Relaxed crystal structures

Nb4Ni2C (Fd-3m), relaxed in r2SCAN+rVV10:
{"group": "Fd-3m", "origin": 2, "cell": {"a": 11.631}, "sites": [["Nb", "16c", 0, 0, 0], ["Nb", "48f", 0.441, 0.125, 0.125], ["Ni", "32e", 0.2039, 0.2039, 0.2039], ["C", "16d", 0.5, 0.5, 0.5]]}

W3Ni3C (Fd-3m), relaxed in r2SCAN+rVV10:
{"group": "Fd-3m", "origin": 2, "cell": {"a": 10.981}, "sites": [["Ni", "16c", 0, 0, 0], ["W", "48f", 0.4159, 0.125, 0.125], ["Ni", "32e", 0.2092, 0.2092, 0.2092], ["C", "16d", 0.5, 0.5, 0.5]]}

La2Ni5C3 (P4/mbm), relaxed in r2SCAN+rVV10:
{"group": "P4/mbm", "cell": {"a": 8.246, "c": 4.01}, "sites": [["La", "4g", 0.3373, 0.8373, 0], ["Ni", "8j", 0.2126, 0.0753, 0.5], ["Ni", "2a", 0, 0, 0], ["C", "2b", 0, 0, 0.5], ["C", "4h", 0.0582, 0.5582, 0.5]]}

Th2NiC2 (I4/mmm), relaxed in r2SCAN+rVV10:
{"group": "I4/mmm", "cell": {"a": 3.765, "c": 12.199}, "sites": [["Th", "4e", 0, 0, 0.355], ["Ni", "2a", 0, 0, 0], ["C", "4e", 0, 0, 0.1558]]}

Ba2Ni3C6 (P-3m1), relaxed in r2SCAN+rVV10:
{"group": "P-3m1", "cell": {"a": 4.266, "c": 10.4}, "sites": [["C", "6g", 0.3334, 0, 0], ["Ba", "2d", "1/3", "2/3", 0.2616], ["Ni", "1b", 0, 0, 0.5], ["Ni", "2d", "1/3", "2/3", 0.525]]}

Ca4Ni3C18 (P-3m1), relaxed in r2SCAN+rVV10:
{"group": "P-3m1", "cell": {"a": 4.292, "c": 18.004}, "sites": [["C", "6g", 0.3333, 0, 0], ["C", "12j", 0.3334, 0.0001, 0.2477], ["Ca", "2d", "1/3", "2/3", 0.8768], ["Ca", "2d", "1/3", "2/3", 0.3787], ["Ni", "1b", 0, 0, 0.5], ["Ni", "2d", "1/3", "2/3", 0.5186]]}

Ba4Ni3C18 (P-3m1), relaxed in r2SCAN+rVV10:
{"group": "P-3m1", "cell": {"a": 4.294, "c": 20.946}, "sites": [["C", "6g", 0.3335, 0, 0], ["C", "12j", 0.3335, 0.0001, 0.252], ["Ba", "2d", "1/3", "2/3", 0.8745], ["Ba", "2d", "1/3", "2/3", 0.3823], ["Ni", "1b", 0, 0, 0.5], ["Ni", "2d", "1/3", "2/3", 0.5128]]}

Ba3Ni4C16 (Fmmm), relaxed in r2SCAN+rVV10:
{"group": "Fmmm", "cell": {"a": 4.925, "b": 8.525, "c": 31.244}, "sites": [["Ba", "4a", 0, 0, 0], ["Ba", "8i", 0, 0, 0.3293], ["Ni", "8i", 0, 0, 0.2417], ["Ni", "8f", 0.25, 0.25, 0.25], ["C", "16m", 0, 0.1667, 0.084], ["C", "16m", 0, 0.3333, 0.0811], ["C", "32p", 0.25, 0.0835, 0.083]]}

Sr4Ni3C18 (P-3m1), relaxed in r2SCAN+rVV10:
{"group": "P-3m1", "cell": {"a": 4.291, "c": 19.634}, "sites": [["C", "6g", 0.3334, 0, 0], ["C", "12j", 0.3334, 0.0001, 0.2511], ["Sr", "2d", "1/3", "2/3", 0.8747], ["Sr", "2d", "1/3", "2/3", 0.3805], ["Ni", "1b", 0, 0, 0.5], ["Ni", "2d", "1/3", "2/3", 0.5167]]}

Ni3C14Te6 (P-3), relaxed in r2SCAN+rVV10:
{"group": "P-3", "cell": {"a": 6.492, "c": 9.979}, "sites": [["Ni", "1a", 0, 0, 0], ["Ni", "2d", "1/3", "2/3", -0.0004], ["Te", "6g", 0.3331, -0.0006, 0.1364], ["C", "2d", "1/3", "2/3", 0.4988], ["C", "6g", 0.238, 0.0476, 0.5002], ["C", "6g", 0.4762, 0.0952, 0.5006]]}
